Relaxed structures from a DFT study of gaseous Ta(NH2)5; name: pentaamidotantalum

They can include metastable forms and fragments. An ion may have rearranged or come apart. Learned potentials proposed many of the starting structures.

The neutral form of Ta(NH2)5 (10 H, 5 N and 1 Ta atoms, singlet), relaxed in ωB97X-D3(BJ):
16
pbc="F F F"
Ta 0.009 -0.04 0.024
N -0.248 -0.143 -1.964
H 0.491 -0.27 -2.638
H -1.142 -0.03 -2.416
N -1.993 -0.121 0.364
H -2.627 0.656 0.486
H -2.534 -0.974 0.29
N 1.974 0.221 -0.424
H 2.363 0.629 -1.263
H 2.719 0.086 0.249
N 0.355 -1.721 1.043
H -0.17 -2.017 1.852
H 1.08 -2.386 0.817
N -0.074 1.701 1.019
H 0.652 2.399 0.979
H -0.852 2.012 1.58

The cation of Ta(NH2)5 (10 H, 5 N and 1 Ta atoms, charge +1, doublet), relaxed in ωB97X-D3(BJ):
16
pbc="F F F"
Ta 0.277 0.038 -0.021
N -0.385 -0.034 -1.869
H -0.503 -0.881 -2.413
H -0.723 0.764 -2.397
N -1.98 -0.279 0.431
H -2.688 0.459 0.398
H -2.463 -1.179 0.38
N 2.187 0.307 -0.34
H 2.63 0.373 -1.249
H 2.892 0.399 0.384
N 0.351 -1.709 0.88
H -0.328 -2.109 1.514
H 1.196 -2.268 0.889
N -0.122 1.721 0.917
H 0.538 2.49 0.937
H -0.879 1.908 1.56

The anion of Ta(NH2)5 (10 H, 5 N and 1 Ta atoms, charge -1, doublet), relaxed in ωB97X-D3(BJ):
16
pbc="F F F"
Ta -0.001 0.078 0.042
N -0.369 0.13 -1.986
H 0.35 0.108 -2.699
H -1.268 -0.069 -2.408
N -2.047 -0.278 0.328
H -2.792 -0.02 -0.311
H -2.456 -0.844 1.064
N 2.046 0.148 -0.405
H 2.46 0.52 -1.253
H 2.787 -0.296 0.128
N 0.37 -1.643 1.115
H -0.347 -2.272 1.455
H 1.271 -2.102 1.169
N -0.003 1.859 1.057
H 0.818 2.426 1.202
H -0.817 2.255 1.502
